Relaxed point defects in Nb2O5 (C2)

Each is one defect in a periodic cell, named by the atoms that it adds and removes. Nearby atoms may have rearranged, and its site needn't be the most stable one. Unless it was free, the lattice is the bulk crystal's, which may come from another functional.

One interstitial K atom (KNb24O60, charge +1), loosely relaxed in r2SCAN:
85
Lattice="0 10.3036 0 -9.4268 0 -5.0795 0.587 5.1518 10.1351" pbc="T T T"
Nb -8.927 3.148 -4.052
O -6.63 9.572 -3.439
O -5.581 1.581 -2.993
O -8.84 7.575 -2.939
O -7.826 3.331 -2.538
O -5.647 4.327 -2.112
O -6.491 7.539 -2.047
O -4.251 6.295 -1.771
Nb -6.467 2.381 -1.592
O -7.927 11.394 -1.268
Nb -8.065 7.206 -1.192
O -8.619 9.21 -1.094
O -2.583 1.711 -1.03
O -8.425 5.255 -0.802
Nb -4.191 10.121 -0.574
Nb -4.795 5.027 -0.451
O -4.912 2.949 -0.447
O -2.894 4.433 -0.414
O -5.123 8.589 -0.149
O -6.475 6.089 0.03
O -5.984 11.072 -0.031
O -2.605 9.534 0.201
O -0.292 9.879 0.173
O -1.459 6.918 0.42
O -7.367 2.886 0.52
Nb -7.712 10.012 0.477
O -7.629 8.026 0.58
Nb -1.706 1.015 0.696
O -4.154 6.412 0.978
O -3.828 11.427 0.969
Nb -7.68 4.704 1.06
Nb -1.921 5.213 1.078
O -1.582 3.024 1.173
Nb -5.343 2.328 1.445
Nb -5.736 7.525 1.402
O -5.691 4.311 1.483
O 0.001 1.334 1.856
O -6.345 9.441 1.976
O -0.281 4.813 2.181
O -8.73 9.505 2.337
K -2.463 8.214 2.379
O -7.058 6.339 2.453
O -2.144 10.941 2.629
O -3.947 2.956 2.654
O -8.793 12.032 2.729
O -8.507 4.456 2.786
O -2.568 5.417 2.822
O -6.302 11.731 2.784
O -4.861 7.854 3.147
Nb -7.493 10.363 3.547
Nb -0.423 10.851 3.629
Nb -1.034 4.955 4.056
Nb -7.453 5.511 4.2
Nb -3.142 12.527 4.152
O -1.084 12.692 4.176
O -5.408 5.571 4.413
O -0.89 6.812 4.376
O -1.599 9.354 4.492
O -7.162 13.903 4.522
O -3.913 10.912 4.564
O -6.74 9.066 4.797
Nb -5.2 7.544 4.945
O -7.83 11.731 4.949
O -2.625 4.104 4.987
O -3.34 6.567 5.253
O -4.64 13.253 5.37
O -6.935 6.866 5.578
Nb -2.035 8.013 5.693
O -0.003 11.004 5.656
O -0.309 4.157 5.828
O -3.984 8.799 5.766
Nb -4.294 4.809 6.021
O -5.775 11.086 6.223
O -2.465 11.934 6.24
Nb -6.55 12.851 6.168
Nb -0.766 12.689 6.52
Nb -4.01 10.609 6.623
O -0.706 7.323 6.889
O -2.172 9.304 7.247
O -3.341 15.079 7.677
O -1.314 13.368 8.216
Nb -0.963 8.382 8.522
Nb 0.229 13.187 9.395
O 0.455 7.083 9.475
O 0.197 9.64 9.759

N in place of one O atom (NNb24O59, charge +1), loosely relaxed in r2SCAN:
84
Lattice="0 10.3036 0 -9.4268 0 -5.0795 0.587 5.1518 10.1351" pbc="T T T"
Nb -8.479 8.038 -4.061
Nb -8.384 2.86 -3.971
O -8.884 9.759 -3.153
O -9.125 4.578 -3.016
O -6.686 3.39 -2.809
O -6.572 8.64 -2.675
O -8.733 7.001 -2.434
O -8.632 1.846 -2.296
O -5.722 0.91 -2.112
O -5.922 5.997 -2.144
Nb -7.139 7.431 -1.338
Nb -7.003 2.253 -1.059
O -1.994 5.11 -1.018
Nb -4.166 5.391 -0.969
Nb -4.022 10.696 -1.014
O -2.279 9.511 -0.799
O -8.319 3.846 -0.709
O -8.736 8.808 -0.734
O -5.59 3.846 -0.48
O -8.29 6.177 -0.183
O -8.086 11.023 -0.197
O -0.166 6.511 0.008
O -2.834 1.435 0.153
O -5.698 6.226 0.239
O -5.442 11.636 0.161
O -4.475 9.273 0.272
O -3.38 3.975 0.395
O -3.283 6.804 0.406
O -6.761 8.321 0.373
Nb -1.087 10.341 0.627
Nb -7.208 4.766 0.707
O -7.101 2.778 0.944
O -1.17 3.004 0.987
Nb -1.341 5.014 1.003
O -1.206 8.365 1.028
Nb -8.21 9.492 1.171
Nb -4.926 7.798 1.293
Nb -5.003 2.804 1.365
O -5.72 4.424 2.152
O -8.114 5.231 2.265
O -6.548 9.422 2.334
O -1.685 10.797 2.376
O -8.513 10.876 2.446
O -1.936 5.574 2.66
O -3.855 7.979 2.849
O -3.746 12.803 2.82
O -6.21 6.975 2.914
O -6.264 12.249 3.031
Nb -0.329 10.439 3.749
Nb -6.902 5.231 3.826
Nb -7.13 10.525 3.807
Nb -0.406 5.24 3.971
O -5.001 10.516 4.147
O -4.835 5.4 4.174
Nb -4.85 7.388 4.391
Nb -4.791 12.476 4.37
O -8.486 14.242 4.418
O -8.615 9.15 4.511
N -8.38 6.457 4.825
O -1.231 6.887 4.864
O -6.307 8.843 4.991
O -1.487 9.58 5.018
O -1.151 11.979 4.961
O -6.186 13.995 5.061
O -1.33 4.263 5.173
O -3.797 8.781 5.351
O -3.701 13.855 5.356
O -6.534 11.525 5.622
O -6.333 6.368 5.662
O -3.613 6.512 5.777
O -3.691 11.548 5.819
Nb -2.067 7.98 6.022
Nb -2.093 12.905 6.198
Nb -4.81 4.966 6.27
Nb -5.013 10.061 6.272
O -0.352 8.477 7.138
O -0.569 13.144 7.448
O -3.392 9.593 7.533
O -3.299 14.798 7.482
O -2.401 7.178 7.931
O -2.733 12.204 8.108
O -0.07 6.535 9.096
Nb -1.225 8.176 9.132
Nb -1.118 12.78 9.214

N in place of one O atom (NNb24O59, charge -1), loosely relaxed in r2SCAN:
84
Lattice="0 10.3036 0 -9.4268 0 -5.0795 0.587 5.1518 10.1351" pbc="T T T"
O -6.033 1.838 -2.899
O -6.008 7.009 -2.936
O -8.399 7.842 -2.873
O -8.414 2.738 -2.848
O -6.414 4.425 -2.184
O -6.439 9.566 -2.158
Nb -7.183 2.663 -1.352
Nb -7.166 7.802 -1.363
O -5.107 2.808 -0.902
O -5.099 7.956 -0.903
Nb -5.021 4.78 -0.702
Nb -5.04 9.938 -0.687
O -8.748 6.833 -0.493
O -8.771 11.975 -0.485
O -1.636 1.593 -0.152
O -9.132 4.126 -0.164
O -6.477 6.206 -0.214
O -1.563 6.731 -0.17
O -6.499 11.365 -0.196
O -1.468 9.313 0.127
O -1.438 4.153 0.185
O -3.968 6.187 0.28
O -3.996 11.333 0.29
O -6.745 3.772 0.427
O -6.75 8.906 0.431
O -3.932 3.909 0.746
O -3.952 9.064 0.764
Nb -8.1 5.476 1.006
Nb -8.104 10.624 1.007
Nb -5.201 2.364 1.201
Nb -2.399 5.297 1.199
Nb -5.204 7.499 1.181
Nb -2.403 10.451 1.184
O -8.698 7.212 1.985
O -8.701 12.364 1.99
O -6.279 6.012 2.138
O -6.289 11.127 2.145
O -3.558 7.121 2.387
O -3.53 12.263 2.378
O -8.341 4.53 2.623
O -1.028 5.78 2.583
O -8.321 9.691 2.649
O -1.023 10.905 2.568
O -5.555 3.379 2.871
O -5.584 8.567 2.886
O -3.176 4.654 3.031
O -3.181 9.801 3.044
Nb -6.766 5.048 3.905
Nb -6.669 10.085 3.854
O -1.601 3.132 3.963
Nb -3.773 8.059 4.029
O -1.6 8.287 3.968
Nb -3.795 13.224 4.005
Nb -1.522 5.075 4.262
N -7.971 6.486 4.309
Nb -1.528 10.234 4.259
O -7.912 11.641 4.263
O -5.122 6.366 4.636
O -5.125 11.497 4.595
O -7.898 8.799 4.764
O -7.913 13.907 4.761
O 0.282 9.281 4.935
O -2.732 6.705 5.181
O -5.381 8.815 5.226
O -2.745 11.859 5.177
O -5.389 13.95 5.24
O -3.117 4.252 5.508
O -3.108 9.403 5.524
Nb -6.843 7.379 5.737
Nb -6.832 12.529 5.714
Nb -0.93 12.806 5.841
Nb -0.922 7.655 5.852
O -6.76 10.549 5.944
O -6.767 5.387 5.995
O -0.846 5.7 6.129
O -0.858 10.86 6.141
Nb -4.705 5.237 6.39
Nb -4.688 10.403 6.385
O -1.419 8.323 7.529
O -1.418 13.49 7.531
O -3.47 5.261 7.906
O -3.451 10.434 7.899
Nb -0.032 7.857 8.946
Nb -0.034 13.018 8.91

One interstitial Cl atom (ClNb24O60, charge +1), loosely relaxed in r2SCAN:
85
Lattice="0 10.3036 0 -9.4268 0 -5.0795 0.587 5.1518 10.1351" pbc="T T T"
O -5.961 1.89 -3.002
O -6.022 6.974 -2.993
O -8.412 2.545 -2.883
O -8.374 7.945 -2.843
O -6.376 9.565 -2.222
O -6.633 4.433 -2.028
Nb -7.178 2.721 -1.377
Nb -7.072 7.762 -1.381
O -5.104 2.819 -0.997
O -5.02 7.963 -0.914
Nb -5.007 4.768 -0.802
Nb -4.997 9.952 -0.779
O -8.639 6.969 -0.437
O -8.766 11.809 -0.376
O -8.947 4.068 -0.316
O -6.409 6.196 -0.221
O -6.42 11.386 -0.232
O -1.491 1.587 -0.022
O -1.643 6.772 0.023
O -1.424 4.176 0.069
O -1.572 9.34 0.105
O -3.917 11.393 0.128
O -3.991 6.121 0.277
O -6.787 8.927 0.335
O -6.685 3.724 0.506
O -3.892 3.86 0.665
O -4.054 9.166 0.826
Nb -8.035 5.478 0.941
Nb -7.946 10.609 1.021
Nb -5.169 2.391 1.1
Nb -2.378 5.243 1.173
Nb -5.159 7.489 1.164
Nb -2.518 10.492 1.177
O -8.781 7.139 2.026
O -6.295 6.034 2.122
O -6.255 11.092 2.11
O -8.603 12.307 2.103
O -3.517 7.078 2.335
O -3.581 12.201 2.332
Cl 0.036 9.959 2.45
O -8.27 4.546 2.594
O -0.965 5.637 2.586
O -1.114 11.259 2.623
O -8.296 9.68 2.673
O -5.542 3.458 2.818
O -5.565 8.541 2.863
O -3.117 4.526 2.99
O -3.042 9.716 3.036
Nb -6.685 4.947 3.814
Nb -6.682 10.052 3.826
Nb -3.69 7.957 4.01
O -1.544 8.213 4.041
Nb -3.886 13.168 3.987
O -1.642 2.941 4.212
Nb -1.517 4.919 4.222
O -7.88 6.504 4.256
Nb -1.578 10.219 4.426
O -8.062 11.557 4.416
O -5.402 11.632 4.416
O -5.091 6.346 4.532
O -7.876 8.763 4.79
O -7.931 13.924 4.75
O -3.259 11.52 4.963
O -2.731 6.561 5.162
O -5.256 8.855 5.158
O -5.461 13.947 5.184
O -3.201 4.163 5.481
O -0.005 9.356 5.46
O -2.958 9.214 5.602
Nb -6.77 7.392 5.71
Nb -6.881 12.488 5.698
O -6.72 5.411 5.889
Nb -1.002 7.58 5.948
O -6.641 10.49 5.924
O -0.773 5.554 6.019
Nb -0.657 12.93 6.02
Nb -4.555 10.523 6.127
O -1.359 11.243 6.165
Nb -4.674 5.241 6.329
O -1.519 8.176 7.666
O -1.374 13.528 7.677
O -3.415 5.27 7.832
O -3.523 10.433 7.785
Nb -0.034 7.829 8.958
Nb -0.109 13.015 9.064

One interstitial Cl atom (ClNb24O60, charge -1), loosely relaxed in r2SCAN:
85
Lattice="0 10.3036 0 -9.4268 0 -5.0795 0.587 5.1518 10.1351" pbc="T T T"
O -7.528 9.633 -4.012
Nb -8.238 1.412 -3.767
Nb -8.349 7.815 -3.735
Cl -8.218 3.691 -2.765
O -5.347 5.258 -2.478
O -6.909 7.355 -2.545
O -5.363 9.381 -2.508
O -8.867 8.687 -1.86
O -7.856 11.397 -1.882
Nb -3.683 5.061 -1.429
Nb -3.965 10.025 -1.33
Nb -6.806 2.51 -1.095
O -4.957 3.465 -0.86
O -5.319 1.139 -0.816
Nb -7.221 8.05 -0.791
O -2.258 6.374 -0.744
O -2.558 1.399 -0.627
O -7.397 4.238 -0.287
O -5.167 8.281 -0.184
O -0.357 9.951 -0.185
O -2.585 9.003 -0.096
O -6.594 6.382 -0.017
O -2.689 3.784 0.22
O -8.705 7.215 0.232
O -0.496 4.746 0.334
O -7.336 9.639 0.28
Nb -4.209 2.237 0.548
O -4.135 5.557 0.485
O -7.269 12.228 0.617
O -0.696 1.957 0.783
O -4.051 10.512 0.79
Nb -8.27 5.34 0.906
O -0.792 7.426 0.907
Nb -1.979 10.583 1.007
Nb -2.042 5.604 1.201
Nb -5.167 6.991 1.251
Nb -8.296 10.733 1.49
O -5.072 2.865 2.091
O -3.252 7.15 2.081
O -2.86 12.125 2.052
O -6.613 5.689 2.202
O -0.468 10.656 2.316
O -8.568 4.312 2.582
O -3.039 4.59 2.721
O -0.797 5.751 2.811
O -5.408 8.083 2.793
O -6.818 10.909 2.842
O -2.658 9.587 2.884
O -8.799 9.605 3.075
Nb -3.695 13.063 3.605
O -1.612 2.989 3.819
Nb -3.728 8.127 3.818
Nb -7.022 4.62 3.867
Nb -0.977 9.83 3.988
O -5.183 4.204 4.225
Nb -1.687 4.927 4.246
O -1.588 7.893 4.254
O -7.748 13.112 4.339
Nb -7.274 9.931 4.414
O -3.519 6.337 4.652
O -7.789 8.048 4.663
O -2.664 11.389 4.655
O -6.411 6.248 4.782
O -5.307 9.395 4.755
O -4.956 12.124 4.851
O -0.219 11.425 5.018
O -3.12 3.769 5.423
O -0.254 3.868 5.382
O -3.154 8.922 5.664
Nb -4.228 10.679 5.844
O -7.199 11.168 5.821
O -1.051 5.849 5.856
O -0.43 9.368 5.923
Nb -1.499 12.714 5.911
Nb -4.734 5.397 6.034
Nb -1.391 7.727 6.286
O -5.561 6.96 6.818
O -2.656 11.36 7.053
O -3.153 6.034 7.192
O -0.091 12.197 7.367
O -0.112 7.164 7.703
O -1.866 13.901 7.705
O -1.966 8.819 7.954
Nb -0.453 13.348 9.005
Nb -0.425 8.2 9.32

F in place of one O atom (FNb24O59, charge +1), relaxed in HSE06:
84
Lattice="0 10.3036 0 -9.4268 0 -5.0795 0.587 5.1518 10.1351" pbc="T T T"
Nb -8.525 2.222 -4.147
Nb -8.77 8.206 -3.454
O -6.939 2.787 -2.898
O -9.015 1.974 -2.13
O -7.459 8.357 -2.07
O -5.844 4.967 -1.94
Nb -3.856 0.299 -1.525
Nb -4.012 5.384 -1.379
O -4.674 7.099 -1.095
Nb -7.237 2.082 -1.029
O -5.267 2.152 -0.968
O -7.906 10.59 -0.741
O -8.354 5.837 -0.512
O -3.02 8.922 -0.517
O -2.994 3.739 -0.396
Nb -8.242 7.87 -0.337
O -5.335 9.724 -0.303
O -7.661 3.63 -0.11
O -0.494 4.05 0.094
O -2.656 6.192 0.112
O -0.722 8.944 0.226
O -6.529 7.032 0.306
O -5.006 4.769 0.364
O -3.516 11.435 0.363
Nb -4.707 8.212 0.485
O -0.166 6.64 0.584
O -1.004 1.755 0.802
Nb -6.898 5.162 0.787
O -6.612 11.874 0.92
Nb -4.746 2.666 0.965
Nb -2.006 10.245 0.987
O -7.591 8.892 1.227
Nb -2.003 4.755 1.335
Nb -7.974 10.693 1.509
O -3.237 8.824 1.838
O -3.151 3.506 2.047
O -6.076 3.727 2.126
O -5.176 7.567 2.339
O -0.332 9.795 2.29
O -0.516 4.661 2.546
O -7.518 5.512 2.547
O -4.713 11.882 2.493
O -2.528 6.137 2.75
O -2.265 11.18 2.831
O -0.249 7.344 3.131
O -6.788 10.49 3.083
Nb -3.747 7.53 3.551
F -8.483 7.397 3.793
Nb -6.391 4.603 3.876
Nb -0.599 10.87 3.974
Nb -0.931 5.73 4.119
Nb -3.739 12 4.119
O -2.359 8.752 4.167
O -4.932 5.831 4.275
O -4.695 13.822 4.256
Nb -7.748 10.411 4.683
O -1.614 4.031 4.827
O -4.616 10.627 4.839
O -6.797 8.719 5.05
O -7.084 13.567 5.038
O -2.632 6.348 5.132
O -2.046 11.494 5.125
O -0.323 9.377 5.194
O -7.263 5.816 5.444
O -4.257 8.073 5.45
Nb -3.766 4.697 5.632
O -0.479 7.046 5.688
O 0.128 12.026 5.68
Nb -2.081 8.256 6.048
O -3.524 13.03 5.996
O -6.686 10.955 6.163
Nb -5.301 9.483 6.403
Nb -1.504 13.036 6.365
O -3.247 9.715 6.951
O -2.402 4.496 7.136
O -4.691 5.302 7.117
O -0.821 8.828 7.527
O -2.576 7.133 7.706
O -0.23 13.616 7.723
O -2.014 11.836 7.822
O 0.395 11.187 8.338
O -1.208 5.702 9.032
Nb -1.025 7.66 8.983
Nb -0.737 12.589 9.22

One interstitial Cu atom (CuNb24O60, charge +3), loosely relaxed in r2SCAN:
85
Lattice="0 10.3036 0 -9.4268 0 -5.0795 0.587 5.1518 10.1351" pbc="T T T"
Nb -8.353 2.344 -4.074
Nb -8.433 7.721 -3.784
O -9.02 4.24 -3.208
O -6.899 2.774 -2.6
O -6.824 7.683 -2.614
Cu -7.496 4.931 -2.438
O -6.134 10.236 -2.335
O -9.03 1.51 -2.226
O -8.929 8.788 -2.087
O -5.662 5.411 -1.91
Nb -4.608 10.221 -1.075
Nb -7.583 2.213 -0.958
O -8.471 4.271 -1.026
O -2.276 4.329 -0.907
Nb -3.979 5.533 -0.793
Nb -7.457 8.236 -0.695
O -5.501 8.508 -0.608
O -2.998 8.931 -0.631
O -5.709 1.541 -0.471
O -7.986 10.559 -0.357
O -2.699 1.156 -0.315
O -7.733 6.519 -0.244
O -2.2 6.596 -0.225
O -4.433 3.875 0.15
O -0.737 3.046 0.382
O -6.922 3.447 0.547
Nb -1.021 5.119 0.463
O -4.625 6.546 0.626
O -0.788 8.908 0.59
O -4.485 10.211 0.967
Nb -8.268 4.807 1.096
Nb -2.468 9.86 1.109
Nb -5.178 2.55 1.192
O -7.028 8.762 1.327
Nb -5.191 8.192 1.586
Nb -8.593 10.381 1.691
O -2.189 4.743 1.898
O -6.915 5.799 2.004
O -0.349 6.478 2.047
O -7.037 11.368 2.194
O -3.614 2.239 2.276
O -3.243 8.506 2.259
O -1.76 10.765 2.582
O -5.747 3.496 2.776
O -8.494 4.104 2.956
O -5.236 9.752 3.214
O -5.264 7.311 3.273
O -8.573 9.595 3.415
Nb -0.992 5.061 3.484
Nb -6.805 5.228 3.853
Nb -0.516 10.172 3.887
Nb -4.076 13.375 3.944
O -1.97 6.561 3.994
Nb -6.729 10.5 4.113
O -4.669 4.969 4.216
O -2.074 3.589 4.292
Nb -3.973 8.578 4.361
O -8.388 6.307 4.53
O -2.088 8.959 4.501
O -5.453 12.057 4.551
O -8.472 11.823 4.693
O -6.857 8.76 4.977
O -3.128 11.82 5
O -7.055 14.108 5.161
O 0.226 13.015 5.449
O -0.618 5.423 5.5
O 0.122 8.62 5.464
O -6.271 6.231 5.595
O -3.71 7.139 5.604
O -4.457 9.805 5.72
O -0.901 10.774 5.686
Nb -1.401 7.32 5.817
Nb -1.613 12.659 6.01
O -6.695 11.025 6.144
O -4.122 13.716 6.115
Nb -4.555 5.382 6.183
Nb -4.648 11.637 6.478
O -0.116 6.781 7.329
O -1.495 14.01 7.303
O -2.176 8.11 7.373
O -3.092 5.6 7.458
O -2.978 11.673 7.552
O -0.319 11.834 7.602
Nb -1.001 7.515 8.856
Nb -0.645 13.24 8.897

One interstitial Cu atom (CuNb24O60, charge +1), loosely relaxed in r2SCAN:
85
Lattice="0 10.3036 0 -9.4268 0 -5.0795 0.587 5.1518 10.1351" pbc="T T T"
O -6.049 1.839 -2.921
O -8.438 2.691 -2.857
O -6.049 6.976 -2.918
O -8.42 7.87 -2.882
O -6.441 4.41 -2.182
O -6.434 9.56 -2.18
Nb -7.157 7.796 -1.352
Nb -7.216 2.657 -1.333
O -5.142 2.788 -0.902
O -5.095 7.958 -0.902
Nb -5.052 4.765 -0.708
Nb -5.045 9.942 -0.698
O -8.761 6.843 -0.501
O -8.791 11.973 -0.455
O -1.573 1.425 -0.184
O -9.113 4.127 -0.194
O -6.484 6.203 -0.198
O -1.558 6.654 -0.203
O -6.519 11.353 -0.197
O -1.491 4.047 0.158
O -3.976 6.166 0.272
O -4.001 11.339 0.296
O -6.766 3.757 0.444
O -6.776 8.904 0.416
O -1.395 9.13 0.515
O -3.987 3.891 0.758
O -3.969 9.072 0.77
Nb -8.107 5.471 1.003
Nb -8.121 10.614 1.019
Nb -5.236 2.341 1.187
Nb -2.441 5.225 1.166
Nb -5.203 7.498 1.172
Nb -2.458 10.449 1.281
O -8.727 7.198 1.993
Cu -0.948 7.855 1.974
O -8.698 12.377 2.011
O -6.288 5.998 2.149
O -6.302 11.131 2.156
O -3.554 7.126 2.372
O -3.573 12.264 2.391
O -1.062 5.848 2.537
O -8.315 4.543 2.648
O -8.33 9.685 2.658
O -1.102 10.974 2.658
O -5.582 3.419 2.891
O -5.6 8.549 2.88
O -3.143 4.62 3.012
O -3.248 9.822 3.102
Nb -6.668 4.937 3.849
O -1.596 8.29 3.889
Nb -6.687 10.046 3.852
O -1.606 3.118 4.001
Nb -3.798 8.039 4.03
Nb -3.779 13.199 4.034
Nb -1.514 5.068 4.253
O -7.917 6.477 4.271
Nb -1.575 10.255 4.336
O -7.906 11.625 4.265
O -5.119 6.336 4.604
O -5.126 11.49 4.613
O -7.921 8.738 4.748
O -7.892 13.904 4.741
O 0.21 9.278 4.994
O -2.709 6.697 5.143
O -5.395 8.786 5.233
O -2.77 11.856 5.233
O -5.379 13.941 5.237
O -3.109 4.269 5.507
O -3.087 9.335 5.548
Nb -6.858 7.353 5.749
Nb -6.809 12.498 5.701
O -6.776 5.374 5.936
Nb -0.94 7.651 5.857
O -6.776 10.523 5.935
Nb -0.937 12.825 5.888
O -0.846 5.678 6.117
O -0.876 10.889 6.2
Nb -4.708 5.237 6.395
Nb -4.701 10.372 6.39
O -1.444 8.283 7.564
O -1.402 13.52 7.591
O -3.471 5.28 7.903
O -3.472 10.417 7.896
Nb -0.079 7.794 8.94
Nb -0.012 12.978 8.911

One interstitial Cu atom (CuNb24O60, charge -1), loosely relaxed in r2SCAN:
85
Lattice="0 10.3036 0 -9.4268 0 -5.0795 0.587 5.1518 10.1351" pbc="T T T"
O -6.041 1.929 -2.911
O -8.423 2.785 -2.904
O -6.043 7.038 -2.91
O -8.457 7.887 -2.854
Cu -8.544 5.035 -2.626
O -6.438 9.628 -2.158
O -6.715 4.531 -1.963
Nb -7.198 2.678 -1.332
Nb -7.207 7.901 -1.3
O -5.137 2.889 -0.91
O -5.129 7.997 -0.904
Nb -5.111 4.855 -0.696
Nb -5.012 9.978 -0.695
O -8.807 6.672 -0.539
O -8.753 11.937 -0.514
O -1.574 1.563 -0.259
O -8.936 9.207 -0.285
O -6.456 11.408 -0.18
O -6.508 6.32 -0.086
O -1.546 6.707 -0.055
O -1.505 4.109 0.13
O -1.463 9.289 0.078
O -3.978 6.219 0.25
O -3.982 11.391 0.303
O -6.771 3.763 0.534
O -6.68 8.979 0.512
O -3.918 9.09 0.736
O -4.008 3.982 0.786
Nb -8.099 5.447 1.046
Nb -8.049 10.618 0.971
Nb -2.36 10.484 1.112
Nb -5.204 2.415 1.198
Nb -2.428 5.268 1.192
Nb -5.178 7.54 1.186
O -8.631 7.232 1.951
O -8.746 12.315 2.017
O -6.309 11.19 2.145
O -6.253 5.997 2.2
O -3.519 7.122 2.374
O -0.93 10.911 2.425
O -3.575 12.318 2.413
O -0.935 5.54 2.562
O -8.299 9.716 2.638
O -8.337 4.561 2.71
O -5.596 3.459 2.912
O -5.534 8.599 2.896
O -3.064 9.817 2.969
O -3.144 4.643 3.067
O -1.467 8.218 3.842
Nb -6.644 10.135 3.832
Nb -6.678 4.984 3.879
Nb -3.727 8.086 4.015
O -1.684 2.984 4.092
Nb -1.366 10.113 4.1
Nb -3.84 13.224 4.072
O -7.891 6.588 4.253
O -7.92 11.668 4.321
Nb -1.551 4.993 4.371
O -5.198 11.581 4.471
O -5.11 6.438 4.633
O -7.895 8.861 4.77
O -7.915 13.96 4.786
O 0.231 4.03 5.066
O -2.672 6.747 5.147
O -5.29 8.912 5.228
O -5.432 14.015 5.253
O -2.967 9.456 5.379
O -3.163 4.339 5.532
O -3.081 11.987 5.542
Nb -6.792 7.462 5.701
Nb -0.84 7.619 5.789
Nb -6.853 12.591 5.77
O -6.79 5.48 5.948
Nb -0.961 12.719 5.935
O -6.672 10.584 5.965
O -0.856 10.758 5.992
O -0.868 5.699 6.222
Nb -4.521 10.616 6.243
Nb -4.729 5.31 6.424
O -1.343 8.356 7.482
O -1.474 13.397 7.625
O -3.455 5.348 7.921
O -3.523 10.366 7.89
Nb -0.02 7.908 8.885
Nb -0.049 12.997 8.971
